Relaxed point defects in NbTaNa2Te4 (P-6m2)

Each is one defect in a periodic cell, named by the atoms that it adds and removes. Nearby atoms may have rearranged, and its site needn't be the most stable one. Unless it was free, the lattice is the bulk crystal's, which may come from another functional.

Ta in place of one Na atom (Na13Nb7Ta8Te28, charge -2), relaxed in r2SCAN+rVV10:
56
Lattice="7.5788 6.5634 0 -1.8947 9.8451 0 0 0 16.0374" pbc="T T T"
Nb 1.863 3.224 0.048
Nb 5.694 9.787 0.047
Nb 1.85 9.855 0.049
Nb 3.863 13.147 0.047
Nb -0.015 6.613 0.054
Nb 3.863 6.614 0.051
Nb -1.865 9.85 0.086
Te 1.921 5.465 1.774
Te 3.77 8.767 1.827
Te 5.711 11.999 1.812
Te 1.916 12.054 1.797
Te -0.008 2.141 1.937
Te 5.76 5.494 1.915
Te -0.034 8.773 1.942
Na 1.854 3.245 3.993
Na 3.843 6.536 3.985
Na -0.011 6.594 3.993
Na 5.689 9.787 4.021
Na 1.847 9.862 4.016
Na 3.839 13.149 4.002
Ta 5.682 16.399 3.979
Te 5.713 7.612 6.104
Te -0.069 10.894 6.116
Te 5.685 14.238 6.11
Te 3.762 4.334 6.221
Te -0.023 4.382 6.215
Te 1.915 7.62 6.203
Te 3.766 10.924 6.243
Ta 5.659 16.379 7.93
Ta 1.835 3.234 7.959
Ta 3.828 6.527 7.959
Ta -0.013 6.589 7.959
Ta 1.825 9.789 7.954
Ta 5.693 9.776 7.952
Ta 3.801 13.156 7.96
Te 3.765 4.338 9.723
Te -0.03 4.374 9.722
Te 1.907 7.623 9.731
Te 5.691 7.619 9.731
Te -0.038 10.91 9.716
Te 3.769 10.92 9.695
Te 5.682 14.219 9.736
Na 1.881 3.282 12.047
Na 0.028 6.543 12.049
Na 5.664 9.832 12.014
Na 1.891 9.856 12.015
Na 3.801 13.101 12.033
Na 5.684 16.398 12.026
Na 3.794 6.543 12.052
Te -0.004 2.155 14.291
Te 1.92 5.47 14.34
Te 5.726 5.48 14.318
Te -0.006 8.767 14.294
Te 3.774 8.771 14.295
Te 5.721 12.003 14.307
Te 1.915 12.05 14.317

Ta in place of one Na atom (Na13Nb7Ta8Te28, charge +1, atomic moments summing to 2 μB), relaxed in r2SCAN+rVV10:
56
Lattice="7.5788 6.5634 0 -1.8947 9.8451 0 0 0 16.0374" pbc="T T T"
Nb 1.903 3.259 0.073
Nb -0.021 6.579 0.074
Nb 3.816 6.582 0.073
Nb -1.89 9.848 0.084
Nb 5.676 9.825 0.07
Nb 1.877 9.869 0.071
Nb 3.822 13.144 0.069
Te 1.897 5.47 1.81
Te 3.77 8.758 1.831
Te 1.915 12.047 1.829
Te 5.687 12.014 1.83
Te -0.006 2.163 1.899
Te 5.716 5.488 1.9
Te -0.022 8.77 1.901
Na 1.885 3.288 4
Na 3.786 6.55 4.002
Na 0.012 6.566 4.003
Ta -1.892 9.844 4.009
Na 5.672 9.842 4.024
Na 1.899 9.856 4.023
Na 3.798 13.119 4.023
Te 5.704 7.636 6.129
Te -0.03 10.922 6.13
Te 5.687 14.242 6.13
Te -0.004 4.395 6.198
Te 3.766 4.357 6.197
Te 1.919 7.648 6.196
Te 3.786 10.94 6.217
Ta 1.858 3.259 7.944
Ta 3.813 6.535 7.942
Ta 0.005 6.589 7.943
Ta 7.574 6.558 7.93
Ta 1.861 9.825 7.94
Ta 5.705 9.823 7.939
Ta 3.78 13.151 7.942
Te -0.007 4.389 9.706
Te 3.775 4.359 9.71
Te 5.694 7.648 9.7
Te 1.912 7.651 9.707
Te -0.015 10.926 9.703
Te 3.787 10.937 9.691
Te 5.683 14.231 9.699
Na 0 0 12.027
Na 1.879 3.281 12.033
Na 0.008 6.576 12.03
Na 3.796 6.55 12.032
Na 5.68 9.836 12.015
Na 1.89 9.853 12.015
Na 3.8 13.127 12.014
Te -0.001 2.179 14.342
Te 1.895 5.47 14.347
Te 5.697 5.479 14.338
Te -0.008 8.759 14.342
Te 3.777 8.755 14.329
Te 1.905 12.046 14.328
Te 5.69 12.022 14.328

Ta in place of one Na atom (Na13Nb7Ta8Te28, charge -1, atomic moments summing to 0.6 μB), loosely relaxed in r2SCAN+rVV10:
56
Lattice="7.5788 6.5634 0 -1.8947 9.8451 0 0 0 16.0374" pbc="T T T"
Nb 1.894 3.244 0.064
Nb -0.016 6.595 0.068
Nb 3.84 6.579 0.067
Nb -1.878 9.844 0.075
Nb 5.693 9.813 0.066
Nb 1.863 9.864 0.063
Nb 3.839 13.144 0.062
Te 1.907 5.465 1.802
Te 3.772 8.756 1.824
Te 1.916 12.048 1.818
Te 5.701 12.01 1.824
Te -0.004 2.134 1.917
Te 5.75 5.496 1.916
Te -0.041 8.776 1.925
Na 1.86 3.247 3.997
Na 3.835 6.539 3.993
Na -0.008 6.596 4.001
Na 5.689 9.787 4.014
Na 1.854 9.854 4.015
Na 3.826 13.143 4.011
Ta 5.683 16.395 3.979
Te 5.727 7.609 6.111
Te -0.064 10.894 6.115
Te 5.683 14.249 6.119
Te 3.762 4.337 6.205
Te -0.018 4.379 6.202
Te 1.915 7.629 6.199
Te 3.776 10.921 6.22
Ta 1.847 3.234 7.946
Ta 3.824 6.523 7.943
Ta -0.013 6.577 7.945
Ta 1.838 9.812 7.94
Ta 5.697 9.788 7.939
Ta 3.787 13.143 7.946
Ta 5.669 16.385 7.938
Te 3.766 4.343 9.713
Te -0.02 4.371 9.71
Te 1.907 7.633 9.71
Te 5.687 7.628 9.717
Te -0.025 10.912 9.715
Te 3.777 10.917 9.687
Te 5.679 14.215 9.717
Na 1.882 3.279 12.044
Na 0.019 6.549 12.039
Na 3.793 6.544 12.044
Na -1.894 9.839 12.03
Na 1.898 9.845 12.017
Na 5.67 9.831 12.018
Na 3.798 13.104 12.019
Te 0.002 2.175 14.321
Te 1.907 5.468 14.343
Te 5.71 5.47 14.324
Te 0 8.757 14.316
Te 3.782 8.755 14.321
Te 1.915 12.045 14.32
Te 5.705 12.014 14.317

Ta in place of one Te atom (Na14Nb7Ta8Te27, charge -3), relaxed in r2SCAN+rVV10:
56
Lattice="7.5788 6.5634 0 -1.8947 9.8451 0 0 0 16.0374" pbc="T T T"
Te -0.016 2.206 1.729
Te 1.931 5.452 1.747
Te 0.024 8.737 1.748
Te 1.91 12.017 1.748
Te 5.7 12.024 1.728
Te 5.703 5.465 1.755
Te 3.777 8.758 1.775
Na 0.07 0.065 3.942
Na 1.938 3.152 4.007
Na 0.074 6.552 3.973
Na 5.688 9.823 4.036
Na 3.818 13.087 4.003
Na 3.827 6.576 4.081
Na 1.544 9.995 4.305
Te 0.082 4.323 6.147
Te 5.788 14.225 6.119
Te 3.866 4.334 6.24
Te 3.754 10.964 6.243
Te 1.905 7.601 6.256
Te 5.85 7.674 6.274
Ta 1.328 1.341 6.715
Ta 1.657 9.888 7.841
Ta -0.088 6.468 8.006
Ta 3.897 6.507 7.997
Ta 5.784 9.945 7.978
Ta 3.983 13.198 7.995
Ta 1.93 3.525 8.114
Ta 5.551 16.087 8.174
Te 3.696 10.919 9.629
Te 1.89 7.647 9.683
Te -0.118 10.996 9.674
Te 3.945 4.386 9.832
Te 5.668 7.736 9.77
Te -0.021 4.404 9.875
Te 5.761 14.052 10.005
Na 1.927 3.258 11.947
Na 3.789 6.599 11.949
Na 7.571 6.584 11.942
Na 1.829 9.85 11.862
Na 5.615 9.889 11.968
Na 3.793 13.035 12.031
Na 0.127 6.543 12.064
Te -0.002 2.19 14.217
Te 1.944 5.45 14.244
Te 5.699 5.481 14.234
Te 0.011 8.755 14.224
Te 3.77 8.754 14.214
Te 1.902 12.013 14.233
Te 5.705 12.026 14.239
Nb 1.903 3.257 16.008
Nb 0.036 6.56 15.998
Nb 3.817 6.585 16.018
Nb 1.893 9.835 16.015
Nb 5.661 9.831 15.989
Nb -1.872 9.854 16.012
Nb 3.799 13.131 15.999

Ta in place of one Te atom (Na14Nb7Ta8Te27, charge -2, atomic moments summing to 0.6 μB), relaxed in r2SCAN+rVV10:
56
Lattice="7.5788 6.5634 0 -1.8947 9.8451 0 0 0 16.0374" pbc="T T T"
Te -0.016 2.201 1.719
Te 1.92 5.452 1.742
Te 5.703 5.468 1.748
Te 0.024 8.734 1.738
Te 1.917 12.026 1.738
Te 5.702 12.03 1.726
Te 3.783 8.758 1.761
Na -1.801 9.908 3.937
Na 1.916 3.132 3.988
Na 0.053 6.552 3.984
Na 3.806 6.579 4.031
Na 5.682 9.825 4.005
Na 3.824 13.113 3.999
Na 1.584 9.99 4.243
Te 0.062 4.291 6.179
Te 3.84 4.352 6.226
Te 1.903 7.623 6.244
Te 5.812 7.658 6.244
Te 3.764 10.966 6.242
Te 5.777 14.23 6.192
Ta 1.43 1.295 6.722
Ta 1.754 9.867 7.896
Ta -0.019 6.455 7.994
Ta 3.875 6.53 8
Ta 5.739 9.868 7.987
Ta 3.892 13.188 7.997
Ta 1.95 3.516 8.117
Ta 5.49 16.187 8.182
Te 1.887 7.644 9.697
Te 3.725 10.938 9.667
Te -0.09 10.988 9.67
Te -0.034 4.378 9.85
Te 3.929 4.407 9.849
Te 5.626 7.729 9.823
Te 5.761 14.069 9.919
Na 0.001 0.005 11.949
Na 1.844 9.86 11.898
Na 1.924 3.255 11.959
Na 3.774 6.589 12.004
Na 5.623 9.888 12.004
Na 3.814 13.069 12.038
Na 0.098 6.542 12.054
Te 0.002 2.185 14.214
Te 1.935 5.448 14.239
Te 5.703 5.483 14.235
Te 0.014 8.755 14.22
Te 3.773 8.754 14.22
Te 1.905 12.019 14.23
Te 5.708 12.029 14.233
Nb 1.902 3.26 16.003
Nb 0.033 6.562 15.991
Nb 3.812 6.579 16.011
Nb 1.898 9.842 16.01
Nb 5.671 9.838 15.985
Nb -1.869 9.851 16.007
Nb 3.805 13.133 15.992

Nb in place of one Na atom (Na13Nb8Ta7Te28, charge +2, atomic moments summing to 1.7 μB), loosely relaxed in r2SCAN+rVV10:
56
Lattice="7.5788 6.5634 0 -1.8947 9.8451 0 0 0 16.0374" pbc="T T T"
Nb 0.004 0.002 0.079
Nb 1.899 3.258 0.078
Nb -0.019 6.577 0.079
Nb 3.812 6.575 0.079
Nb 5.676 9.828 0.075
Nb 1.874 9.865 0.079
Nb 3.812 13.144 0.076
Te 1.894 5.466 1.814
Te 3.77 8.755 1.833
Te 1.908 12.043 1.833
Te 5.686 12.017 1.832
Te -0.009 2.157 1.89
Te 5.714 5.488 1.891
Te -0.027 8.769 1.894
Na 1.893 3.299 3.991
Na 0.02 6.547 3.994
Na 3.768 6.553 3.991
Na 1.916 9.854 4.011
Na 5.665 9.859 4.01
Na 3.788 13.107 4.008
Nb 0.001 0 4.054
Te 5.695 7.647 6.139
Te -0.012 10.934 6.144
Te 5.688 14.227 6.14
Te -0.001 4.384 6.193
Te 3.777 4.368 6.188
Te 1.91 7.652 6.192
Te 3.788 10.944 6.209
Ta 1.88 3.269 7.938
Ta 3.808 6.544 7.933
Ta 0.005 6.571 7.938
Ta 1.874 9.832 7.935
Ta 5.697 9.83 7.933
Ta 3.781 13.149 7.937
Ta 5.681 16.399 7.908
Te -0.003 4.382 9.698
Te 3.782 4.369 9.704
Te 5.694 7.65 9.687
Te 1.909 7.654 9.696
Te -0.012 10.929 9.689
Te 3.789 10.941 9.685
Te 5.686 14.23 9.687
Na 0.001 0.001 12.037
Na 1.882 3.278 12.042
Na 0.005 6.576 12.04
Na 3.797 6.555 12.043
Na 5.679 9.833 12.026
Na 1.886 9.853 12.024
Na 3.804 13.13 12.025
Te -0.004 2.184 14.347
Te 5.692 5.475 14.343
Te -0.006 8.754 14.347
Te 3.775 8.752 14.342
Te 1.903 12.042 14.337
Te 5.685 12.024 14.34
Te 1.894 5.467 14.354

Nb in place of one Na atom (Na13Nb8Ta7Te28, charge -2), loosely relaxed in r2SCAN+rVV10:
56
Lattice="7.5788 6.5634 0 -1.8947 9.8451 0 0 0 16.0374" pbc="T T T"
Nb 5.701 9.801 0.047
Nb 0.032 0.029 0.093
Nb 1.834 3.224 0.052
Nb -0.014 6.624 0.056
Nb 3.873 6.634 0.055
Nb 1.84 9.865 0.052
Nb 3.878 13.158 0.053
Te 1.926 5.474 1.773
Te 3.771 8.787 1.827
Te 5.718 12.012 1.821
Te 1.911 12.071 1.794
Te -0.017 2.172 1.935
Te 5.752 5.497 1.895
Te -0.018 8.771 1.929
Na 1.857 3.254 3.992
Na -0.002 6.605 3.992
Na 3.84 6.555 3.978
Nb 7.567 6.557 3.96
Na 5.683 9.789 4.027
Na 1.844 9.873 4.014
Na 3.838 13.153 3.993
Te 5.698 7.621 6.129
Te -0.07 10.903 6.131
Te 5.684 14.238 6.127
Te 3.766 4.346 6.215
Te -0.019 4.387 6.216
Te 1.913 7.635 6.208
Te 3.766 10.934 6.238
Ta 5.658 16.383 7.938
Ta 1.845 3.243 7.959
Ta 3.819 6.531 7.964
Ta -0.013 6.591 7.962
Ta 1.829 9.809 7.955
Ta 5.69 9.793 7.955
Ta 3.798 13.163 7.961
Te 3.765 4.345 9.729
Te -0.022 4.378 9.723
Te 1.905 7.636 9.731
Te 5.687 7.631 9.731
Te -0.039 10.918 9.72
Te 3.769 10.93 9.699
Te 5.682 14.222 9.738
Na 5.663 9.849 12.016
Na 1.886 9.871 12.026
Na 3.802 13.112 12.045
Na 5.682 16.404 12.023
Na 1.882 3.285 12.054
Na 0.036 6.553 12.054
Na 3.796 6.553 12.06
Te -0.01 2.166 14.277
Te 1.925 5.478 14.348
Te 5.732 5.49 14.322
Te -0.013 8.781 14.293
Te 3.771 8.79 14.296
Te 5.726 12.018 14.303
Te 1.913 12.069 14.326

Nb in place of one Na atom (Na13Nb8Ta7Te28, charge +1, atomic moments summing to 2.4 μB), loosely relaxed in r2SCAN+rVV10:
56
Lattice="7.5788 6.5634 0 -1.8947 9.8451 0 0 0 16.0374" pbc="T T T"
Nb -1.892 9.845 0.039
Nb 1.903 3.262 0.06
Nb -0.019 6.575 0.059
Nb 3.808 6.575 0.06
Nb 5.673 9.831 0.057
Nb 1.883 9.866 0.059
Nb 3.815 13.138 0.057
Te 1.893 5.468 1.804
Te 3.772 8.753 1.821
Te 1.91 12.045 1.82
Te 5.689 12.018 1.82
Te -0.008 2.154 1.86
Te 5.715 5.488 1.862
Te -0.026 8.772 1.862
Na 1.882 3.287 4.002
Na 3.787 6.549 4.004
Na 0.011 6.569 4.007
Nb -1.892 9.842 4.009
Na 5.672 9.84 4.023
Na 1.898 9.857 4.023
Na 3.8 13.121 4.023
Te -0.004 4.392 6.209
Te 3.772 4.36 6.207
Te 5.712 7.633 6.164
Te 1.916 7.652 6.208
Te -0.032 10.92 6.164
Te 3.791 10.942 6.224
Te 5.686 14.255 6.168
Ta 1.866 3.264 7.957
Ta 3.809 6.539 7.955
Ta 0.005 6.584 7.958
Ta 7.577 6.562 7.975
Ta 1.867 9.831 7.953
Ta 5.704 9.826 7.954
Ta 3.779 13.149 7.958
Te -0.002 4.385 9.718
Te 3.778 4.365 9.722
Te 1.911 7.654 9.716
Te 5.687 7.652 9.723
Te -0.005 10.936 9.727
Te 3.789 10.938 9.701
Te 5.684 14.224 9.722
Na 0.001 0.001 12.027
Na 1.882 3.282 12.032
Na 0.009 6.572 12.027
Na 3.792 6.552 12.029
Na 5.679 9.839 12.013
Na 1.893 9.851 12.013
Na 3.796 13.124 12.012
Te -0.004 2.19 14.323
Te 1.893 5.468 14.335
Te 5.685 5.47 14.316
Te 0.002 8.752 14.321
Te 3.778 8.751 14.319
Te 1.901 12.04 14.317
Te 5.688 12.024 14.317

Nb in place of one Na atom (Na13Nb8Ta7Te28, charge -1, atomic moments summing to 0.8 μB), relaxed in r2SCAN+rVV10:
56
Lattice="7.5788 6.5634 0 -1.8947 9.8451 0 0 0 16.0374" pbc="T T T"
Nb -1.884 9.85 0.02
Nb 1.898 3.263 0.058
Nb -0.01 6.597 0.058
Nb 3.831 6.582 0.056
Nb 5.687 9.835 0.054
Nb 1.876 9.871 0.053
Nb 3.822 13.153 0.054
Te 1.905 5.477 1.806
Te 3.774 8.761 1.817
Te 5.698 12.027 1.815
Te 1.911 12.054 1.814
Te -0.007 2.13 1.873
Te 5.753 5.512 1.88
Te -0.049 8.791 1.882
Na 1.848 3.239 3.999
Na 3.847 6.549 3.998
Na -0.015 6.622 4.003
Nb 7.573 6.557 3.983
Na 5.697 9.782 4.014
Na 1.838 9.863 4.016
Na 3.836 13.168 4.011
Te 3.766 4.346 6.212
Te -0.016 4.387 6.213
Te 1.914 7.644 6.212
Te 5.731 7.614 6.156
Te -0.065 10.901 6.156
Te 3.78 10.933 6.221
Te 5.686 14.272 6.161
Ta 1.858 3.248 7.96
Ta 3.813 6.531 7.958
Ta -0.009 6.579 7.959
Ta 1.849 9.829 7.956
Ta 5.693 9.809 7.955
Ta 3.786 13.147 7.957
Ta 5.674 16.398 7.991
Te -0.014 4.377 9.723
Te 3.772 4.353 9.725
Te 1.902 7.646 9.72
Te 5.677 7.648 9.736
Te -0.011 10.93 9.74
Te 3.78 10.931 9.702
Te 5.682 14.212 9.737
Na 0 0.002 12.032
Na 1.889 3.293 12.045
Na 0.021 6.555 12.038
Na 3.782 6.557 12.042
Na 1.906 9.851 12.019
Na 5.669 9.854 12.02
Na 3.793 13.112 12.02
Te 0.001 2.202 14.309
Te 1.905 5.477 14.334
Te 5.691 5.473 14.303
Te 0.013 8.757 14.303
Te 3.784 8.76 14.311
Te 1.91 12.049 14.312
Te 5.698 12.033 14.31

Nb in place of one Te atom (Na14Nb8Ta7Te27, charge -3), relaxed in r2SCAN+rVV10:
56
Lattice="7.5788 6.5634 0 -1.8947 9.8451 0 0 0 16.0374" pbc="T T T"
Te 0.009 2.216 1.746
Te 1.88 5.46 1.748
Te 5.683 5.494 1.741
Te 0.009 8.742 1.742
Te 5.687 12.068 1.73
Te 3.771 8.767 1.752
Te 1.894 12.057 1.752
Na 0.075 0.081 4.012
Na 3.723 6.532 4.02
Na 5.69 9.888 3.97
Na 3.806 13.184 4.031
Na 0.001 6.592 4.057
Na 1.841 9.896 4.07
Na 1.913 2.791 4.348
Te 5.605 7.723 6.148
Te 0.002 4.314 6.205
Te 3.788 4.357 6.223
Te 3.855 11.013 6.224
Te 5.723 14.387 6.232
Te 1.855 7.708 6.268
Nb 0.008 10.147 6.805
Ta 1.89 3.008 7.84
Ta -0.057 6.521 7.982
Ta 3.818 6.603 8.012
Ta 5.667 9.82 8.026
Ta 3.85 13.179 7.996
Ta 7.252 6.741 8.102
Ta 2.244 9.829 8.145
Te 0.068 4.303 9.714
Te 3.736 4.32 9.656
Te 0.037 10.802 9.669
Te 1.88 7.562 9.773
Te 5.674 14.286 9.761
Te 3.95 11.096 9.883
Te 5.52 7.758 9.971
Na 0.005 0.042 11.937
Na 1.911 3.201 11.899
Na -0.04 6.53 11.932
Na 1.947 9.834 11.892
Na 3.716 6.487 11.998
Na 5.732 9.927 12.04
Na 3.788 13.231 11.988
Te 0.006 2.198 14.225
Te 1.893 5.456 14.219
Te 5.686 5.506 14.24
Te 0.004 8.768 14.2
Te 3.769 8.768 14.235
Te 1.893 12.043 14.219
Te 5.687 12.058 14.235
Nb 0.026 0.022 16.01
Nb 1.894 3.282 16.006
Nb 0.014 6.582 15.98
Nb 3.77 6.584 16.007
Nb 1.872 9.863 16.008
Nb 5.68 9.859 15.998
Nb 3.787 13.154 15.989

Nb in place of one Te atom (Na14Nb8Ta7Te27, charge -2, atomic moments summing to 0.7 μB), loosely relaxed in r2SCAN+rVV10:
56
Lattice="7.5788 6.5634 0 -1.8947 9.8451 0 0 0 16.0374" pbc="T T T"
Te 0.008 2.214 1.74
Te 1.879 5.456 1.746
Te 5.682 5.493 1.742
Te 0.006 8.736 1.731
Te 1.894 12.061 1.748
Te 5.683 12.059 1.727
Te 3.775 8.767 1.75
Na 0.084 0.073 4.01
Na 3.721 6.534 3.999
Na 0.003 6.585 4.031
Na 5.703 9.876 3.959
Na 3.799 13.186 4.009
Na 1.826 9.89 4.053
Na 1.916 2.786 4.345
Te 0.017 4.32 6.204
Te 3.783 4.373 6.218
Te 5.596 7.716 6.159
Te 3.862 11.011 6.206
Te 5.715 14.363 6.226
Te 1.846 7.711 6.259
Nb 0.011 10.154 6.858
Ta 1.905 3.053 7.87
Ta -0.053 6.525 7.981
Ta 3.795 6.607 8.009
Ta 5.689 9.836 8.014
Ta 3.822 13.17 7.988
Ta 7.248 6.692 8.084
Ta 2.252 9.851 8.121
Te 0.08 4.31 9.708
Te 3.744 4.333 9.677
Te 0.036 10.809 9.678
Te 1.87 7.583 9.768
Te 5.663 14.264 9.76
Te 5.526 7.751 9.942
Te 3.958 11.085 9.885
Na 0.001 0.032 11.947
Na 1.919 3.213 11.927
Na -0.032 6.541 11.948
Na 1.948 9.835 11.916
Na 3.715 6.511 12.004
Na 3.785 13.229 12.007
Na 5.739 9.907 12.05
Te 0.005 2.197 14.229
Te 1.893 5.46 14.222
Te 5.682 5.508 14.242
Te 0.003 8.767 14.21
Te 3.77 8.767 14.239
Te 1.894 12.041 14.224
Te 5.682 12.056 14.234
Nb 0.018 0.021 16.011
Nb 1.896 3.284 16.003
Nb 0.012 6.575 15.981
Nb 3.771 6.582 16.009
Nb 1.879 9.866 16.011
Nb 5.679 9.859 15.998
Nb 3.785 13.154 15.992

Te in place of one Na atom (Na13Nb7Ta7Te29, charge -1), loosely relaxed in r2SCAN+rVV10:
56
Lattice="7.5788 6.5634 0 -1.8947 9.8451 0 0 0 16.0374" pbc="T T T"
Te 5.755 5.44 1.443
Te 0.086 2.197 1.628
Te 1.909 5.451 1.685
Te 3.787 8.748 1.7
Te 0.014 8.767 1.691
Te 1.931 12.04 1.694
Te 5.717 12.02 1.718
Na 1.836 3.154 4.004
Na 3.361 6.544 4.032
Te 6.194 6.577 4.012
Na -0.116 6.673 4.01
Na 5.718 9.672 3.984
Na 1.823 9.878 4.004
Na 3.837 13.29 4.035
Te 0.047 4.38 6.324
Te 3.796 4.367 6.331
Te 0.002 10.919 6.34
Te 3.831 10.941 6.302
Te 1.905 7.682 6.362
Te 5.758 14.202 6.395
Te 5.754 7.683 6.588
Ta 1.931 3.26 8.097
Ta 0.037 6.537 8.124
Ta 3.788 6.537 8.123
Ta 1.923 9.877 8.09
Ta 5.735 9.931 8.137
Ta 3.822 13.115 8.085
Ta -1.801 9.804 8.174
Te 3.828 4.361 9.847
Te 1.925 7.685 9.848
Te 0.073 4.372 9.876
Te 5.72 7.679 9.877
Te 0.067 10.952 9.879
Te 3.81 10.959 9.853
Te 5.711 14.176 9.884
Na 1.952 3.293 12.035
Na 0.052 6.56 12.012
Na 3.822 6.569 12.017
Na -1.853 9.841 12.021
Na 1.945 9.838 12.02
Na 5.716 9.858 12.008
Na 3.822 13.116 12.038
Te 0.036 2.219 14.159
Te 1.918 5.483 14.185
Te 5.713 5.452 14.161
Te 0.065 8.729 14.161
Te 3.829 8.768 14.192
Te 1.927 12.009 14.172
Te 5.749 12.012 14.185
Nb 1.947 3.295 15.922
Nb 3.793 6.59 15.931
Nb -1.798 9.872 15.88
Nb 3.84 13.05 15.912
Nb 0.033 6.573 15.964
Nb 1.918 9.843 15.957
Nb 5.722 9.844 15.967

Te in place of one Na atom (Na13Nb7Ta7Te29, charge -3), loosely relaxed in r2SCAN+rVV10:
56
Lattice="7.5788 6.5634 0 -1.8947 9.8451 0 0 0 16.0374" pbc="T T T"
Te 0.075 8.769 1.474
Te -0.009 2.188 1.638
Te 5.642 5.525 1.564
Te 1.907 5.49 1.712
Te 3.772 8.775 1.687
Te 1.907 12.047 1.7
Te 5.698 12.043 1.681
Na 1.808 3.119 4.009
Na 4.003 6.542 4.019
Na -0.041 6.653 4.003
Te -1.559 9.251 3.991
Na 1.583 9.807 4.024
Na 5.715 9.75 3.993
Na 3.972 13.349 3.981
Te 1.884 7.648 6.337
Te 3.765 10.947 6.328
Te -0.016 4.376 6.353
Te 3.787 4.367 6.356
Te 5.693 7.669 6.387
Te -0.02 10.992 6.46
Te 5.631 14.151 6.547
Ta 3.786 6.578 8.117
Ta 1.891 9.839 8.12
Ta 5.642 9.848 8.125
Ta 1.884 3.322 8.16
Ta -0.003 6.544 8.158
Ta 7.556 6.562 8.186
Ta 3.734 13.08 8.195
Te -0.035 4.37 9.885
Te 3.767 4.409 9.894
Te 1.891 7.661 9.868
Te 5.658 7.676 9.893
Te 3.765 10.911 9.896
Te 0.011 10.955 9.898
Te 5.668 14.2 9.933
Na 1.885 3.293 12.01
Na -0.003 6.565 12.024
Na 3.776 6.583 12.031
Na 7.57 6.577 12.031
Na 1.886 9.86 12.034
Na 5.69 9.864 12.026
Na 3.776 13.132 12.025
Te 0.011 2.237 14.147
Te 5.655 5.481 14.141
Te 0.022 8.755 14.112
Te 3.82 8.782 14.128
Te 1.886 5.464 14.152
Te 1.889 12.086 14.165
Te 5.676 12.05 14.171
Nb 0.001 0.034 15.857
Nb 1.894 3.312 15.946
Nb 0.02 6.558 15.901
Nb 3.745 6.611 15.89
Nb 1.952 9.888 15.858
Nb 5.684 9.858 15.923
Nb 3.787 13.15 15.93

Te in place of one Ta atom (Na14Nb7Ta6Te29, charge +1), relaxed in r2SCAN+rVV10:
56
Lattice="7.5788 6.5634 0 -1.8947 9.8451 0 0 0 16.0374" pbc="T T T"
Nb -0.024 6.58 -0.002
Nb 3.78 6.583 -0.002
Nb 7.551 6.583 -0.001
Te 1.855 12.044 1.745
Te -0.021 2.197 1.772
Te 1.881 5.496 1.758
Te 5.664 5.489 1.771
Te -0.052 8.755 1.772
Te 3.759 8.769 1.753
Te 5.664 12.033 1.759
Na 1.896 3.375 3.92
Na -0.006 6.531 3.935
Na 1.854 9.826 3.914
Na 3.706 13.103 3.873
Na 3.813 6.659 3.982
Na 5.677 9.803 3.965
Na 7.547 6.576 4.079
Te 5.577 13.914 6.136
Te 1.814 7.679 6.228
Te 3.766 10.881 6.155
Te 0.183 11.157 6.185
Te 0.002 4.302 6.274
Te 3.876 4.498 6.263
Te 5.637 7.707 6.273
Ta 2.041 3.411 8.016
Ta -0.032 6.469 8.017
Ta 3.702 6.68 8.017
Te -1.042 9.303 8.017
Ta 1.978 9.894 8.017
Ta 5.576 9.887 8.017
Ta 3.69 12.94 8.017
Te 0.003 4.301 9.761
Te 3.874 4.497 9.771
Te 1.814 7.679 9.806
Te 5.637 7.706 9.76
Te 0.183 11.159 9.849
Te 3.766 10.881 9.88
Te 5.577 13.914 9.898
Na 7.55 6.575 11.953
Na 1.899 3.377 12.114
Na -0.007 6.531 12.099
Na 3.812 6.657 12.053
Na 1.853 9.826 12.12
Na 5.678 9.801 12.069
Na 3.706 13.103 12.161
Te -0.021 2.196 14.262
Te 1.881 5.497 14.276
Te 5.664 5.49 14.263
Te -0.053 8.755 14.262
Te 3.759 8.768 14.281
Te 1.856 12.044 14.288
Te 5.663 12.032 14.275
Nb 1.857 3.304 16.035
Nb 1.845 9.849 16.035
Nb 5.668 9.852 16.035
Nb 3.773 13.148 16.036

Te in place of one Ta atom (Na14Nb7Ta6Te29, charge +3), relaxed in r2SCAN+rVV10:
56
Lattice="7.5788 6.5634 0 -1.8947 9.8451 0 0 0 16.0374" pbc="T T T"
Te 3.789 8.72 1.738
Te 5.67 12.014 1.746
Te 0.016 2.154 1.775
Te 1.872 5.451 1.752
Te 5.689 5.466 1.779
Te -0.016 8.743 1.766
Te 1.906 12.025 1.759
Na 1.948 3.303 3.918
Na 3.703 6.523 3.899
Na -0.08 6.555 3.928
Na 1.946 9.786 3.865
Na 5.695 9.834 3.877
Na 3.815 13.15 3.955
Na -1.879 9.819 4.064
Te 0.007 4.3 6.163
Te 5.431 7.73 6.156
Te 3.835 10.941 6.185
Te 0.314 11.025 6.165
Te 5.681 14.124 6.247
Te 3.844 4.449 6.312
Te 1.735 7.671 6.261
Te 0.041 0.984 8.018
Ta 1.9 3.361 8.016
Ta -0.077 6.364 8.015
Ta 3.635 6.684 8.017
Ta 2.065 9.85 8.016
Ta 5.649 9.915 8.016
Ta 3.839 13.011 8.015
Te 3.845 4.448 9.72
Te 1.733 7.672 9.771
Te 3.836 10.942 9.846
Te 5.682 14.121 9.785
Te 0.007 4.3 9.868
Te 5.432 7.731 9.877
Te 0.316 11.027 9.869
Na -1.879 9.815 11.973
Na 1.948 3.305 12.117
Na 3.703 6.523 12.134
Na -0.081 6.551 12.105
Na 3.815 13.148 12.078
Na 1.946 9.786 12.169
Na 5.696 9.835 12.156
Te 0.017 2.155 14.257
Te 1.872 5.452 14.282
Te 5.689 5.467 14.253
Te -0.016 8.741 14.267
Te 3.789 8.72 14.295
Te 1.905 12.026 14.274
Te 5.669 12.013 14.288
Nb 1.893 3.255 16.035
Nb 3.796 6.525 16.035
Nb -0.014 6.561 16.035
Nb 1.877 9.84 16.034
Nb 5.713 9.812 16.035
Nb 3.789 13.145 16.035
Nb 5.681 16.392 16.035
